Crystal record: Ca2Rh3Pt2B4 (Fmmm)

Ca2Rh3Pt2B4 was built from Ca2Rh3Co2B4 (Fmmm; itself a constructed crystal) by replacing Co by Pt.

Method
r2SCAN: meta-GGA DFT, gave the structure
HSE06: hybrid DFT, relaxed for itself

Computing times, on virtual CPUs of a shared AMD EPYC server
Method | k-points | One run
r2SCAN | 8×8×8 | 93 s on 1 CPU
r2SCAN+rVV10 | 8×8×8 | 60 s on 1 CPU
HSE06 | 8×8×8 | 73 s on 12 CPUs
One run is the wall time to compute the 11-atom cell from scratch, at fixed geometry with those k-points, plus any analysis of its bands, orbitals and charges, which differs between methods.

The resistivity is only the part that phonons cause in a perfect, ordered crystal, by the Boltzmann equation with harmonic phonons and no thermal expansion. In tests, half of 74 compounds measured 1.1 to 2 times r2SCAN's value, or 1.2 to 2.1 times PBEsol's, in part from their defects. A quarter measured more, carbides often several times as much, and a few about a third less than was computed. Spin-orbit coupling is left out, and can matter with Pt: in tests with Ta, W, Re, Ir and Pt, leaving it out put the resistivity 4 to 36% low. The mean over directions is the inverse of the mean conductivity, and is near a polycrystal's value. HSE06 tends to make a metal's bands too wide and its moments too large, so a GGA is often nearer to measurement.

Structure
data_Ca2Rh3Pt2B4
_symmetry_space_group_name_H-M 'Fmmm'
_symmetry_Int_Tables_number 69
_cell_length_a 5.535
_cell_length_b 9.971
_cell_length_c 11.16
_cell_angle_alpha 90
_cell_angle_beta 90
_cell_angle_gamma 90
loop_
_atom_site_label
_atom_site_fract_x
_atom_site_fract_y
_atom_site_fract_z
B1 0 0.1569 0.1277
Ca1 0 0 0.3575
Pt1 0.25 0.25 0.25
Rh1 0 0 0
Rh2 0.25 0.25 0

Properties
Formation energy (eV/atom): r2SCAN gives −0.639, HSE06 gives −0.697
Volume per atom (Å³): r2SCAN gives 14.00, HSE06 gives 13.90
Resistivity from phonons at 300 K (mean over directions), in μΩ cm: r2SCAN gives 42.6

It has no band gap in r2SCAN. It has none in HSE06 either.

Stability
At 0 K, r2SCAN finds no imaginary vibration in a supercell of 88 atoms.